Relaxed crystal structures

TiMn3Sb4 (P63/mmc), relaxed in r2SCAN:
{"group": "P6_3/mmc", "cell": {"a": 8.238, "c": 5.87}, "sites": [["Ti", "2a", 0, 0, 0], ["Mn", "6g", 0.5, 0, 0], ["Sb", "6h", 0.1683, 0.3366, 0.25], ["Sb", "2d", "1/3", "2/3", 0.75]]}

TiMnFe2Co4 (I4/mmm), relaxed in r2SCAN:
{"group": "I4/mmm", "cell": {"a": 5.781, "c": 5.734}, "sites": [["Ti", "2a", 0, 0, 0], ["Mn", "2b", 0, 0, 0.5], ["Fe", "4c", 0, 0.5, 0], ["Co", "8f", 0.25, 0.25, 0.25]]}

TiNbMn2Co4 (R-3m), relaxed in r2SCAN:
{"group": "R-3m", "cell": {"a": 4.181, "c": 20.466}, "sites": [["Ti", "3a", 0, 0, 0], ["Nb", "3b", 0, 0, 0.5], ["Mn", "6c", 0, 0, 0.2511], ["Co", "6c", 0, 0, 0.1242], ["Co", "6c", 0, 0, 0.3744]]}

Ti2MnFeCo4 (P4/mmm), relaxed in r2SCAN:
{"group": "P4/mmm", "cell": {"a": 4.085, "c": 5.949}, "sites": [["Ti", "1a", 0, 0, 0], ["Ti", "1b", 0, 0, 0.5], ["Mn", "1c", 0.5, 0.5, 0], ["Fe", "1d", 0.5, 0.5, 0.5], ["Co", "4i", 0, 0.5, 0.2551]]}

Ti2MnFeCo4 (P4/mmm), no spin, relaxed in r2SCAN:
{"group": "P4/mmm", "cell": {"a": 3.584, "c": 7.005}, "sites": [["Ti", "1a", 0, 0, 0], ["Ti", "1b", 0, 0, 0.5], ["Mn", "1c", 0.5, 0.5, 0], ["Fe", "1d", 0.5, 0.5, 0.5], ["Co", "4i", 0, 0.5, 0.2506]]}
